Relaxed point defects in Hg3In2As4Se12 (P-42c)

Each is one defect in a periodic cell, named by the atoms that it adds and removes. Nearby atoms may have rearranged, and its site needn't be the most stable one. Unless it was free, the lattice is the bulk crystal's, which may come from another functional.

One interstitial Se atom (As16Hg12In8Se49, charge -2), loosely relaxed in r2SCAN+rVV10:
85
Lattice="0 11.2236 -10.293 11.2236 0 -10.293 -11.2236 0 -10.293" pbc="T T T"
In 0.153 8.419 -28.131
Se -1.603 9.929 -27.002
As -2.718 8.41 -25.566
As 3.029 8.67 -25.533
Se -4.31 10.163 -24.886
Se 1.287 9.337 -24.027
In 2.664 11.151 -22.845
Se -3.791 6.838 -22.379
Se -1.323 9.552 -21.857
Se -7.032 10.15 -21.578
Se 4.351 10.024 -21.176
As -2.936 8.323 -20.63
As 2.739 8.348 -20.545
Hg 5.619 5.623 -20.425
As 8.493 8.37 -20.382
Se -1.204 6.718 -19.96
Se 1.009 4.218 -19.791
Se -4.347 3.752 -19.263
Se -6.768 7.558 -19.322
Se -1.907 1.13 -19.124
Se 1.672 9.899 -19.092
Se -9.384 9.965 -19.062
Se 4.244 7.345 -18.908
In -0.151 8.381 -18.161
Hg -2.74 5.49 -18.08
In -0.116 2.589 -18.027
Hg 2.604 5.464 -17.974
Hg -8.249 5.798 -17.968
Hg 8.658 5.599 -17.685
Se -2.042 10.027 -17.626
Se -4.375 7.313 -17.094
Se 4.158 3.651 -16.874
Se -6.719 3.883 -16.916
Se 6.914 7.462 -16.857
Se 1.585 1.145 -16.785
Se -1.181 4.264 -16.257
Se 0.959 6.851 -16.3
Se -9.762 6.933 -16.079
As -2.928 8.788 -15.818
As 2.695 8.476 -15.682
As -8.429 2.939 -15.47
Hg 5.617 5.494 -15.451
As -2.837 2.671 -15.404
Se -4.769 10.434 -15.43
As 2.522 2.746 -15.294
Hg -5.532 5.698 -15.282
Se -6.872 1.21 -14.669
Se 4.062 1.035 -14.497
Se 7.469 3.947 -14.284
Se 1.118 9.521 -14.233
Se 3.693 6.903 -14.092
Se -1.252 1.763 -13.87
Se -3.744 4.303 -13.853
Se -7.182 7.043 -13.726
Hg 5.653 2.598 -12.987
Hg 5.512 8.483 -12.97
Hg -5.168 8.674 -12.898
In -3.27 10.652 -12.874
Hg -5.661 2.751 -12.802
In -2.804 0.067 -12.72
Se -10.112 1.872 -12.004
Se 3.841 4.321 -11.992
Se -7.471 4.347 -11.677
Se -1.298 9.441 -11.626
Se 1.276 1.798 -11.506
Se -3.643 6.651 -11.549
Se 6.749 1.062 -11.084
Se -4.392 1.228 -10.941
As 8.47 2.655 -10.461
Hg 5.63 5.603 -10.485
As 2.653 8.443 -10.411
As -8.559 2.623 -10.346
As -2.818 3.031 -10.272
As 2.978 2.858 -10.248
Se 1.413 4.591 -9.549
Se -0.997 6.847 -9.304
Se -1.45 1.554 -9.039
Se -4.297 3.835 -8.52
In 0.138 3.128 -7.72
Se -4.513 0.904 -6.714
Se 1.839 1.429 -6.735
Se -0.664 4.684 -5.866
As -2.752 2.33 -5.631
Se -1.691 0.999 -4.017
In 2.581 0.049 -2.776

One interstitial Se atom (As16Hg12In8Se49, charge -1, atomic moments summing to 0.7 μB), loosely relaxed in r2SCAN+rVV10:
85
Lattice="0 11.2236 -10.293 11.2236 0 -10.293 -11.2236 0 -10.293" pbc="T T T"
In 0.102 8.5 -28.249
Se -1.661 9.977 -27.1
As -2.699 8.431 -25.629
As 2.914 8.633 -25.586
Se -4.296 10.168 -24.93
Se 1.202 9.308 -24.062
Hg 5.644 8.363 -23.008
In 2.599 11.134 -22.928
Se -3.787 6.867 -22.343
Se -1.336 9.561 -21.83
Se -6.978 10.143 -21.581
Se 4.344 9.998 -21.256
As 2.727 8.29 -20.56
As -2.969 8.362 -20.596
As 8.504 8.544 -20.516
Hg 5.635 5.594 -20.359
Se -1.28 6.735 -19.877
Se 1.035 4.252 -19.763
Se -6.803 7.496 -19.354
Se -4.439 3.715 -19.329
Se -1.881 1.176 -19.163
Se 1.629 9.862 -19.156
Se -9.379 9.997 -19.137
Se 4.25 7.369 -18.905
Hg -2.916 5.494 -18.086
In -0.16 8.358 -18.093
In -0.126 2.644 -18.004
Hg -8.35 5.761 -18.047
Hg 2.649 5.446 -17.931
Hg 8.66 5.651 -17.814
Se -1.969 9.926 -17.156
Se -6.78 3.868 -17.002
Se -4.451 7.39 -17.014
Se 4.239 3.625 -16.877
Se 6.92 7.461 -16.899
Se 1.571 1.159 -16.798
Se -1.272 4.311 -16.284
Se 1.008 6.825 -16.265
Se -9.888 6.956 -16.212
As 2.731 8.479 -15.701
Hg 5.612 5.532 -15.46
As -2.8 8.384 -15.546
As -2.889 2.706 -15.376
As 2.586 2.708 -15.312
Hg -5.628 5.636 -15.337
Se -6.837 1.238 -14.696
Se -4.445 9.982 -14.607
Se 4.094 0.95 -14.53
Se 1.173 9.639 -14.317
Se 7.457 4.134 -14.111
Se 3.701 6.927 -14.08
Se -1.28 1.824 -13.854
Se -3.798 4.361 -13.851
Se -7.458 6.861 -13.843
Hg 5.622 2.599 -13.041
Hg 5.544 8.499 -13.011
In -2.647 11.142 -13
In -2.793 0.055 -12.753
Hg -5.675 2.764 -12.791
Se 3.759 4.266 -12.061
Se -10.026 1.878 -11.935
Se -1.211 9.32 -11.896
Se -7.447 4.365 -11.631
Se -3.738 6.817 -11.611
Se 1.225 1.682 -11.438
Se 6.923 1.021 -11.249
Se -4.406 1.197 -10.974
Hg 5.566 5.581 -10.592
As 8.489 2.725 -10.47
As 2.672 8.455 -10.459
As -8.508 2.651 -10.265
As 2.928 2.841 -10.269
As -2.775 2.918 -10.276
Se 1.312 4.532 -9.601
Se -1.061 6.94 -9.45
Se -1.552 1.391 -8.941
Se -4.265 3.824 -8.581
In 0.118 2.993 -7.777
Se 1.899 1.367 -6.827
Se -4.346 0.93 -6.186
Se -0.692 4.655 -6
As -2.819 2.556 -5.515
As 2.773 2.901 -5.242
Se -1.225 1.565 -4.019
In 2.658 0.078 -2.763

One interstitial Hg atom (As16Hg13In8Se48, charge +2), loosely relaxed in r2SCAN+rVV10:
85
Lattice="0 11.2236 -10.293 11.2236 0 -10.293 -11.2236 0 -10.293" pbc="T T T"
Se -1.611 9.99 -27.31
As -2.56 8.475 -25.715
Se -4.127 10.234 -25.027
Se 1.331 9.511 -24.389
Hg -5.43 8.648 -23.328
Hg 5.574 8.36 -23.072
In 2.844 11.143 -23.105
Se -3.699 6.976 -22.182
Se -1.123 9.45 -22.061
Se -6.821 10.165 -21.496
Se 4.38 10.012 -21.293
As -2.633 2.803 -20.7
As -2.754 8.559 -20.581
As 2.711 2.686 -20.458
As 2.729 8.362 -20.524
As 8.39 8.405 -20.544
Hg 5.64 5.566 -20.271
Se -9.977 9.803 -19.975
Se -1.148 6.888 -19.77
Se 1.162 4.406 -19.681
Se -4.314 3.778 -19.229
Se -6.904 7.548 -19.249
Se -1.681 1.33 -19.06
Se 1.722 9.956 -19.077
Se 4.334 7.464 -18.918
Hg 2.253 0.433 -18.502
Hg -2.904 5.71 -18.1
In -0.159 3.032 -17.89
In -0.054 8.481 -17.947
Hg 2.754 5.635 -17.823
Se -6.779 3.787 -17.021
Se -4.516 7.469 -16.97
Se 7.023 7.47 -16.922
Se -1.872 9.927 -16.86
Se 4.328 3.747 -16.825
Se -9.944 6.887 -16.382
Se 1.336 1.473 -16.34
Se -1.324 4.582 -16.164
Se 1.107 6.907 -16.131
As -8.414 2.88 -15.463
As -8.277 8.448 -15.473
As 2.809 8.566 -15.505
As -2.869 2.823 -15.422
Hg -5.65 5.602 -15.402
Hg 5.78 5.653 -15.36
As -2.854 8.324 -15.411
As 2.885 2.943 -15.084
Se -6.806 1.211 -14.657
Se 4.415 1.118 -14.613
Se -4.458 9.984 -14.589
Se 3.898 7.007 -13.97
Se 1.271 9.531 -13.956
Se -1.204 1.975 -13.917
Se 7.592 4.279 -13.936
Se -7.524 6.795 -13.871
Se -3.845 4.369 -13.847
In -2.726 11.121 -12.939
In -2.553 0.06 -12.848
Hg -5.59 2.682 -12.76
Hg 5.763 2.704 -12.828
Se 3.849 4.334 -11.908
Se -1.337 9.198 -11.935
Se 1.341 1.707 -11.761
Se -10.008 1.898 -11.823
Se -3.865 6.75 -11.677
Se -7.366 4.277 -11.57
Se -4.251 1.085 -11.066
Se 7.001 1.069 -11.089
As 2.917 8.302 -10.745
Hg 5.699 5.661 -10.463
As 2.914 2.736 -10.311
As -2.699 2.812 -10.267
Se 1.21 4.34 -9.58
Se -1.159 6.742 -9.554
Se -1.609 1.215 -8.892
Se -4.28 3.67 -8.61
Hg 2.875 5.58 -7.873
In 0.124 2.728 -7.761
In 0.001 8.347 -7.826
Hg -2.655 5.553 -7.636
Se 1.895 1.257 -6.636
Se -0.992 4.297 -5.93
As -2.715 2.684 -5.256
Se -1.183 1.572 -3.82
In 2.748 0.133 -2.645

One interstitial Hg atom (As16Hg13In8Se48, charge +1, atomic moments summing to 0.6 μB), loosely relaxed in r2SCAN+rVV10:
85
Lattice="0 11.2236 -10.293 11.2236 0 -10.293 -11.2236 0 -10.293" pbc="T T T"
Se -1.748 9.936 -27.224
As -2.702 8.4 -25.674
Se -4.314 10.113 -24.969
Se 1.264 9.454 -24.309
Hg -5.546 8.487 -23.217
Hg 5.633 8.468 -23.134
In 2.756 11.175 -23.126
Se -3.731 6.89 -22.116
Se -1.241 9.504 -22.019
Se -6.832 10.108 -21.415
Se 4.363 10.056 -21.354
As -2.672 2.793 -20.648
Hg -5.57 5.626 -20.616
As 2.727 8.385 -20.611
Hg 5.629 5.636 -20.492
As -2.808 8.508 -20.543
As 8.402 8.464 -20.514
Se -1.116 6.891 -19.798
Se 1.159 4.373 -19.718
Se -9.686 9.922 -19.428
Se 1.739 9.983 -19.154
Se -1.711 1.251 -19.097
Se -4.297 3.773 -19.12
Se -6.894 7.494 -19.124
Se 4.33 7.466 -19.021
In -0.016 2.798 -17.965
Hg -2.745 5.645 -18.05
In -0.004 8.498 -18.003
Hg 2.771 5.627 -17.911
Se -6.836 3.785 -16.983
Se -4.356 7.476 -16.984
Se 4.32 3.72 -16.884
Se 6.893 7.427 -16.912
Se -1.767 9.973 -16.87
Se 1.58 1.254 -16.601
Se -10.028 6.855 -16.275
Se -1.157 4.41 -16.223
Se 1.133 6.906 -16.201
As -2.835 2.768 -15.503
Hg -5.594 5.631 -15.476
As -8.372 8.495 -15.505
As 2.833 8.526 -15.488
As -8.472 2.861 -15.434
Hg 5.665 5.592 -15.365
As -2.742 8.384 -15.403
As 2.78 2.836 -15.231
Se -6.844 1.194 -14.659
Se 4.379 1.108 -14.605
Se -4.352 10.065 -14.63
Se -1.26 1.781 -14.013
Se -7.432 6.887 -13.951
Se 1.285 9.505 -13.965
Se 7.506 4.271 -13.929
Se -3.763 4.377 -13.937
Se 3.791 6.905 -13.937
In -2.733 0.021 -12.867
In -8.443 0.063 -12.893
Hg -5.604 2.796 -12.877
In -2.7 11.172 -12.875
Hg 5.677 2.693 -12.81
Se 1.283 1.767 -11.78
Se 3.825 4.328 -11.819
Se -7.426 4.434 -11.807
Se -3.784 6.85 -11.764
Se -1.252 9.384 -11.751
Se -9.954 1.804 -11.746
Se 6.943 1.085 -11.066
Se -4.37 1.158 -11.109
As 2.788 8.371 -10.478
As 2.85 2.72 -10.266
As -8.393 2.812 -10.291
As -2.763 2.841 -10.328
Se 1.161 4.347 -9.543
Se -1.167 6.8 -9.498
Se -1.727 1.25 -8.898
Se -4.375 3.737 -8.732
Hg -7.642 0.717 -8.342
In 0.034 2.73 -7.758
Hg 2.782 5.591 -7.794
Hg -2.747 5.574 -7.68
In -0.019 8.391 -7.725
Se 1.821 1.268 -6.636
Se -1.099 4.311 -5.953
As -2.772 2.674 -5.218
Se -1.2 1.679 -3.736

One interstitial As atom (As17Hg12In8Se48, charge +3), loosely relaxed in r2SCAN+rVV10:
85
Lattice="0 11.2236 -10.293 11.2236 0 -10.293 -11.2236 0 -10.293" pbc="T T T"
Se -1.696 10.018 -27.274
As -2.632 8.465 -25.751
Se -4.294 10.093 -24.975
Se 1.277 9.647 -24.59
Hg -5.54 8.49 -23.195
In -2.623 11.164 -23.194
In 2.779 11.174 -23.192
Hg 5.602 8.403 -23.096
In -8.392 11.183 -23.121
Se -1.183 9.315 -22.158
Se -3.775 6.824 -22.11
Se -6.788 10.036 -21.365
Se 4.314 10.078 -21.37
As 2.663 2.892 -20.559
As 2.667 8.421 -20.642
As -2.794 8.481 -20.623
Hg -5.605 5.632 -20.537
As 8.418 8.453 -20.48
Hg 5.759 5.638 -20.376
Se 1.033 4.465 -19.806
Se -1.174 6.873 -19.722
Se -1.751 1.226 -19.277
Se -9.523 9.985 -19.253
Se 1.694 9.989 -19.151
Se -4.37 3.745 -19.057
Se 4.304 7.472 -19.06
Se -6.884 7.447 -19.037
As 3.789 1.793 -18.437
In -0.207 2.845 -18.101
Hg -2.865 5.664 -18.005
Hg 2.542 5.851 -18.038
In -11.176 8.439 -18.019
In -0.112 8.578 -17.988
Se 1.794 1.265 -17.1
Se 4.153 3.766 -17.033
Se 6.992 7.453 -17.024
Se -6.873 3.768 -16.885
Se -1.914 10.003 -16.874
Se -4.427 7.431 -16.84
Se -1.168 4.362 -16.229
Se -10.069 6.826 -16.247
Se 1.043 6.957 -16.183
As -2.844 2.716 -15.496
As -8.333 8.383 -15.508
As 2.782 8.563 -15.517
As 2.681 2.759 -15.28
Hg -5.663 5.579 -15.324
As -2.774 8.401 -15.339
Hg 5.986 5.899 -15.155
Se 4.39 1.156 -14.71
Se -6.878 1.131 -14.615
Se -4.405 10.051 -14.558
Se -1.196 1.721 -14.087
Se 7.578 4.208 -13.971
Se 3.804 6.879 -14.049
Se -3.752 4.299 -13.884
Se 1.285 9.43 -13.88
Se -7.526 6.833 -13.803
Hg -5.503 2.603 -12.87
Hg 5.618 2.782 -12.871
In -2.759 11.175 -12.819
Se 1.333 1.854 -11.971
Se 3.815 4.4 -11.843
Se -7.314 4.28 -11.69
Se -3.77 6.829 -11.738
Se -1.264 9.421 -11.704
Se -9.979 1.563 -11.507
Se -4.262 1.032 -11.092
Se 6.818 1.136 -11.106
As 2.86 2.731 -10.356
As 8.411 2.852 -10.394
As -2.725 2.759 -10.306
As 2.788 8.371 -10.35
Se 1.176 4.317 -9.557
Se -1.113 6.823 -9.488
Se -1.625 1.161 -8.959
Se -4.349 3.653 -8.678
In 0.114 2.65 -7.794
Hg 2.748 5.542 -7.755
Hg -2.63 5.533 -7.661
Se 1.866 1.197 -6.623
Se -1.034 4.215 -5.976
As -2.697 2.578 -5.247
As 2.71 2.802 -5.089
Se -1.193 1.65 -3.661

One interstitial As atom (As17Hg12In8Se48, charge +2, atomic moments summing to 0.6 μB), loosely relaxed in r2SCAN+rVV10:
85
Lattice="0 11.2236 -10.293 11.2236 0 -10.293 -11.2236 0 -10.293" pbc="T T T"
In 0.069 8.493 -28.205
Se -1.659 10.04 -27.129
As -2.664 8.464 -25.669
Se -4.345 10.12 -24.994
Se 1.294 9.461 -24.348
Hg -5.629 8.541 -23.205
In 2.818 11.062 -23.062
Se -3.806 6.875 -22.201
Se -1.254 9.426 -22.168
Se -6.846 10.134 -21.402
Se 4.414 9.978 -21.29
As -2.831 8.495 -20.661
As 2.763 8.305 -20.59
As -8.49 8.519 -20.602
As 2.78 2.737 -20.504
Hg 5.683 5.577 -20.475
As 8.483 8.503 -20.461
Se -1.189 6.861 -19.85
Se 1.112 4.326 -19.739
Se 1.693 9.936 -19.235
Se -1.82 1.258 -19.105
Se -4.387 3.79 -19.145
Se -6.895 7.488 -19.112
Se -9.54 10.122 -19.141
Se 4.342 7.382 -18.96
As 3.319 1.271 -18.119
Hg -2.863 5.694 -18.091
In -0.088 8.5 -18.076
In -0.185 2.859 -17.993
Hg 2.687 5.612 -17.945
Se 4.088 3.46 -16.989
Se -6.849 3.785 -16.952
Se 7.037 7.471 -17.017
Se -4.421 7.483 -16.926
Se -1.851 9.976 -16.943
Se 1.428 1.206 -16.591
Se 1.075 6.929 -16.258
Se -1.241 4.472 -16.235
Se -9.999 6.827 -16.24
As 2.781 8.568 -15.601
As -2.891 2.815 -15.488
As -8.312 8.423 -15.461
Hg -5.62 5.607 -15.425
As -2.744 8.39 -15.414
Hg 5.923 5.881 -15.222
As 2.701 2.741 -15.075
Se 4.36 1.041 -14.603
Se -6.867 1.184 -14.629
Se -4.342 10.047 -14.575
Se -1.249 1.808 -14.068
Se 7.55 4.191 -14.065
Se 3.783 6.905 -14.091
Se 1.281 9.459 -13.985
Se -3.784 4.383 -13.883
Se -7.424 6.838 -13.851
In -2.721 0.032 -12.921
Hg 5.686 2.715 -12.876
In -2.678 11.177 -12.857
Hg -5.638 2.783 -12.84
Hg -5.518 8.377 -12.803
Se 1.349 1.771 -11.929
Se 3.833 4.363 -11.928
Se -7.418 4.42 -11.751
Se -3.686 6.835 -11.675
Se -1.194 9.442 -11.706
Se -9.998 1.671 -11.616
Se 6.899 1.109 -11.111
Se -4.324 1.151 -11.123
As 2.887 2.74 -10.384
As -2.714 2.826 -10.355
As 8.478 2.826 -10.365
Hg 5.606 5.661 -10.354
Se 1.2 4.338 -9.612
Se -1.02 6.915 -9.442
Se -1.611 1.185 -9.039
Se -4.275 3.717 -8.695
In 0.131 2.647 -7.861
Hg 2.772 5.564 -7.808
Hg -2.594 5.558 -7.707
Se 1.918 1.206 -6.721
Se -0.988 4.213 -6.022
As -2.672 2.576 -5.332
As 2.72 2.816 -5.163
Se -1.175 1.693 -3.714
In 2.75 0.036 -2.601

One interstitial In atom (As16Hg12In9Se48, charge +1), loosely relaxed in r2SCAN+rVV10:
85
Lattice="0 11.2236 -10.293 11.2236 0 -10.293 -11.2236 0 -10.293" pbc="T T T"
In -0.002 8.507 -28.281
Se -1.79 9.983 -27.192
As -2.731 8.396 -25.695
Se -4.359 10.069 -24.939
Se 1.255 9.5 -24.334
Hg -5.586 8.425 -23.184
In -2.732 11.187 -23.165
In 2.744 11.217 -23.154
Hg 5.627 8.461 -23.139
Se -3.766 6.847 -22.083
Se -1.252 9.43 -22.037
Se -6.848 10.085 -21.419
Se 4.347 10.079 -21.384
As -2.726 2.815 -20.657
As 2.706 8.408 -20.652
Hg -5.602 5.602 -20.554
Hg 5.629 5.621 -20.554
As -2.827 8.478 -20.537
As 8.406 8.495 -20.52
Se 1.128 4.363 -19.792
Se -1.14 6.866 -19.782
Se -1.717 1.232 -19.187
Se 1.737 9.983 -19.156
Se -4.319 3.75 -19.073
Se -6.887 7.475 -19.082
Se 4.319 7.455 -19.087
Se -9.472 10.017 -19.148
In -0.021 2.755 -18.033
Hg -2.742 5.611 -18.008
Hg 2.711 5.649 -18.011
In -0.021 8.501 -18.019
Se -6.872 3.781 -16.951
Se 6.883 7.447 -16.974
Se 4.322 3.792 -16.931
Se -4.346 7.439 -16.938
Se -1.788 9.969 -16.884
Se 1.722 1.258 -16.83
Se -10.07 6.882 -16.252
Se -1.13 4.334 -16.233
Se 1.117 6.888 -16.237
As -2.82 2.71 -15.498
As -8.381 8.49 -15.497
As 2.815 8.505 -15.518
Hg -5.607 5.605 -15.424
Hg 5.687 5.669 -15.365
As -2.731 8.388 -15.383
As 2.749 2.841 -15.334
Se -6.863 1.15 -14.66
Se 4.367 1.149 -14.64
Se -4.357 10.067 -14.633
Se -1.252 1.723 -14.004
Se 7.483 4.297 -13.953
Se 3.755 6.878 -13.96
Se 1.257 9.468 -13.999
Se -3.756 4.324 -13.932
Se -7.452 6.884 -13.924
Hg -5.595 2.73 -12.884
In -2.735 11.204 -12.87
Hg 5.631 2.749 -12.832
Se -9.97 1.746 -11.755
Se 1.273 1.79 -11.78
Se -7.433 4.346 -11.801
Se 3.793 4.353 -11.797
Se -3.758 6.862 -11.774
Se -1.252 9.444 -11.738
Se -4.356 1.113 -11.097
Se 6.881 1.118 -11.091
As 2.744 8.431 -10.35
As 2.835 2.728 -10.253
As -8.431 2.76 -10.285
As -2.748 2.802 -10.34
Se 1.148 4.349 -9.516
Se -1.119 6.889 -9.478
Se -1.728 1.227 -8.885
Se -4.354 3.749 -8.759
In -6.863 0.97 -8.126
In 0.024 2.723 -7.747
Hg -2.715 5.609 -7.714
Hg 2.748 5.604 -7.738
Se 1.783 1.253 -6.6
Se -1.124 4.318 -5.964
As -2.802 2.688 -5.232
As 2.733 2.835 -5.106
Se -1.236 1.711 -3.734
In 2.759 0.004 -2.609

Se in place of one Hg atom (As16Hg11In8Se49, charge +4), loosely relaxed in r2SCAN+rVV10:
84
Lattice="0 11.2236 -10.293 11.2236 0 -10.293 -11.2236 0 -10.293" pbc="T T T"
In 0.072 8.579 -28.198
Se -1.869 9.973 -27.25
Se -4.371 10.045 -24.941
Se 1.216 9.478 -24.337
Hg 5.537 8.644 -23.389
In -2.627 11.104 -23.269
Hg -5.552 8.505 -23.06
Se -3.741 6.91 -22.002
Se -1.167 9.5 -21.911
Se 4.28 10.122 -21.53
Se -6.894 10.181 -21.376
As 2.639 8.421 -20.959
Hg -5.613 5.614 -20.512
As -2.766 8.508 -20.444
As 2.793 2.628 -20.148
As 8.433 8.597 -20.112
Se -1.045 6.871 -19.789
Se 1.136 4.314 -19.615
Se -1.58 1.173 -19.369
Se 4.187 7.313 -19.413
Se -9.671 10.049 -19.397
Se -4.271 3.707 -19.105
Se -6.959 7.525 -19.106
Se 2.331 9.511 -18.845
Hg -2.696 5.574 -18.083
In 0.105 8.388 -17.978
In -0.066 2.639 -17.905
Hg 2.682 5.559 -17.785
Hg 8.535 5.659 -17.774
Se -6.886 3.792 -17.061
Se -4.336 7.433 -17.066
Se 4.479 3.832 -16.97
Se 6.74 7.382 -16.969
Se -1.669 9.999 -17.048
Se 1.857 1.236 -16.936
Se -1.162 4.339 -16.221
Se -10.063 6.883 -16.221
Se 1.132 6.854 -16.069
As -2.715 8.444 -15.574
As 2.801 2.848 -15.469
Hg -5.61 5.615 -15.544
As 8.415 8.37 -15.472
As -2.857 2.777 -15.434
As -8.375 8.455 -15.434
As 8.425 2.725 -15.304
As 2.786 8.498 -15.308
Hg 5.603 5.605 -15.222
Se -6.882 1.107 -14.828
Se -4.35 10.128 -14.838
Se 4.358 1.175 -14.631
Se -1.226 1.74 -14.053
Se -3.825 4.411 -13.869
Se -7.398 6.82 -13.876
Se 1.183 9.59 -13.894
Se 7.454 4.315 -13.759
Se 3.759 6.905 -13.765
Hg -5.555 2.598 -13.093
In 2.618 0.107 -12.956
In -8.399 0.075 -12.915
In -2.849 11.169 -12.928
Hg 5.538 2.716 -12.755
Se -9.531 2.309 -12.004
Se -1.704 8.917 -11.995
Se 3.73 4.317 -11.699
Se -3.665 7.272 -11.668
Se 1.158 1.73 -11.62
Se -7.481 4.033 -11.596
Se -4.285 1.091 -11.252
Se 6.889 1.042 -11.074
As -2.633 2.778 -10.695
As 8.513 2.785 -10.434
Se -5.62 5.596 -10.404
As 2.709 8.437 -10.444
As 2.751 2.716 -10.145
Se 1.031 4.354 -9.484
Se -1.146 6.899 -9.317
Se -4.13 3.811 -9.063
Se -2.359 1.726 -8.541
Hg 2.706 5.649 -7.789
In -0.101 2.84 -7.662
Se 1.671 1.229 -6.742
Se -1.139 4.371 -5.764
As 2.713 2.793 -5.269
Se -1.189 1.637 -3.602

Se in place of one Hg atom (As16Hg11In8Se49, charge +2), loosely relaxed in r2SCAN+rVV10:
84
Lattice="0 11.2236 -10.293 11.2236 0 -10.293 -11.2236 0 -10.293" pbc="T T T"
In 0.069 8.507 -28.214
Se -1.793 9.948 -27.19
Se -4.38 10.042 -24.969
Se 1.249 9.482 -24.3
Hg 5.585 8.558 -23.212
In -2.697 11.125 -23.249
Hg -5.597 8.485 -23.12
Se -3.761 6.895 -22.055
Se -1.214 9.458 -21.994
Se 4.286 10.153 -21.461
Se -6.898 10.125 -21.394
As 2.601 8.5 -20.839
Hg -5.613 5.611 -20.56
As -2.799 8.498 -20.498
As 2.724 2.587 -20.341
As 8.493 8.641 -20.344
Se -1.102 6.871 -19.783
Se 1.087 4.291 -19.714
Se 4.205 7.414 -19.327
Se -1.718 1.209 -19.196
Se -9.512 10.01 -19.191
Se -4.3 3.749 -19.107
Se -6.926 7.475 -19.108
Se 1.987 9.848 -18.977
Hg -2.733 5.602 -18.034
Hg 2.708 5.569 -17.971
In 0.024 8.448 -17.994
In -0.077 2.704 -17.916
Se -6.863 3.779 -16.993
Se 4.424 3.818 -16.996
Se -4.36 7.445 -16.994
Se 6.792 7.406 -16.997
Se 1.789 1.269 -16.895
Se -1.736 9.96 -16.908
Se -1.177 4.369 -16.189
Se -10.051 6.848 -16.191
Se 1.161 6.855 -16.203
As 2.781 2.874 -15.452
Hg -5.611 5.612 -15.484
As 8.433 8.351 -15.451
As 2.836 8.485 -15.454
As -2.866 2.771 -15.427
As -2.743 8.384 -15.44
As -8.368 8.454 -15.43
Hg 5.61 5.612 -15.339
Se -6.876 1.146 -14.687
Se 4.373 1.184 -14.679
Se -4.347 10.085 -14.691
Se -1.254 1.74 -14.014
Se 1.238 9.527 -14.024
Se 7.459 4.335 -13.868
Se -3.817 4.387 -13.857
Se -7.41 6.84 -13.865
Se 3.759 6.89 -13.87
In 2.692 0.103 -12.957
Hg -5.586 2.669 -12.91
In -2.743 11.197 -12.886
Hg 5.59 2.737 -12.826
Se -9.893 1.958 -11.874
Se -1.323 9.282 -11.862
Se 3.757 4.33 -11.762
Se 1.207 1.77 -11.704
Se -7.462 4.163 -11.593
Se -3.769 7.068 -11.601
Se -4.291 1.07 -11.163
Se 6.894 1.098 -11.105
As -2.61 2.724 -10.535
As 8.518 2.796 -10.385
As 2.7 8.428 -10.383
Se -5.612 5.61 -10.347
As 2.794 2.726 -10.207
Se 1.095 4.351 -9.487
Se -1.102 6.929 -9.428
Se -4.214 3.799 -9.015
Se -1.976 1.357 -8.694
In -0.027 2.766 -7.701
Hg 2.734 5.62 -7.743
Hg -2.714 5.652 -7.676
Se 1.738 1.261 -6.613
Se -1.165 4.364 -5.913
As -2.843 2.74 -5.161
As 2.741 2.842 -5.147
Se -1.24 1.698 -3.738
In 2.746 0.03 -2.592

Se in place of one Hg atom (As16Hg11In8Se49, charge +3, atomic moments summing to 0.7 μB), loosely relaxed in r2SCAN+rVV10:
84
Lattice="0 11.2236 -10.293 11.2236 0 -10.293 -11.2236 0 -10.293" pbc="T T T"
In 0.064 8.56 -28.166
Se -1.814 9.961 -27.121
Se -4.401 10.045 -24.917
Se 1.245 9.485 -24.315
In -2.681 11.127 -23.234
Hg -5.604 8.505 -23.04
Se -3.76 6.922 -22.011
Se -1.195 9.513 -21.913
Se 4.329 10.111 -21.517
Se -6.956 10.183 -21.396
As 2.683 8.415 -20.976
Hg -5.613 5.61 -20.505
As -2.782 8.508 -20.445
As 2.663 2.513 -20.311
As 8.552 8.711 -20.316
Se -1.07 6.861 -19.8
Se 1.069 4.253 -19.677
Se 4.221 7.278 -19.427
Se -1.642 1.164 -19.237
Se -9.586 10.06 -19.236
Se -4.269 3.708 -19.114
Se -6.956 7.516 -19.117
Se 2.327 9.507 -18.872
Hg -2.715 5.583 -18.061
In 0.101 8.379 -17.999
In -0.067 2.659 -17.87
Hg 2.672 5.441 -17.882
Hg 8.549 5.784 -17.883
Se -6.881 3.794 -17.03
Se 4.49 3.803 -16.962
Se -4.346 7.428 -17.028
Se 6.729 7.421 -16.964
Se -1.675 9.97 -17.046
Se 1.808 1.258 -16.821
Se -1.189 4.356 -16.189
Se 1.179 6.804 -16.157
Se -10.041 6.865 -16.189
Hg -5.613 5.612 -15.489
As -2.691 8.413 -15.542
As -2.877 2.771 -15.418
As 8.369 2.78 -15.398
As 2.823 2.869 -15.414
As 2.848 8.443 -15.394
As 8.395 8.355 -15.413
As -8.355 8.454 -15.418
Hg 5.613 5.611 -15.257
Se -6.937 1.124 -14.765
Se -4.291 10.102 -14.763
Se 4.393 1.18 -14.623
Se 1.198 9.53 -14.053
Se -1.252 1.734 -14.028
Se 7.465 4.347 -13.788
Se -3.843 4.385 -13.843
Se -7.387 6.838 -13.845
Se 3.756 6.874 -13.79
Hg -5.661 2.654 -13.01
Hg -5.563 8.562 -13.011
In 2.676 0.093 -12.942
In -2.704 11.183 -12.925
Hg 5.6 2.713 -12.745
Se -9.923 1.989 -11.921
Se -1.297 9.249 -11.913
Se 3.758 4.301 -11.72
Se 1.19 1.709 -11.62
Se -7.525 4.067 -11.559
Se -3.699 7.156 -11.566
Se -4.333 1.111 -11.221
Se 6.954 1.041 -11.101
As -2.689 2.81 -10.682
Se -5.616 5.605 -10.53
As 8.558 2.764 -10.392
As 2.663 8.462 -10.39
As 2.776 2.718 -10.153
Se 1.067 4.366 -9.504
Se -1.078 6.97 -9.388
Se -4.235 3.949 -9.14
Se -2.322 1.707 -8.589
Hg 2.716 5.643 -7.768
In -0.105 2.842 -7.709
Se 1.672 1.256 -6.751
Se -1.185 4.418 -5.867
As 2.688 2.815 -5.249
Se -1.201 1.693 -3.77
In 2.702 0.045 -2.63
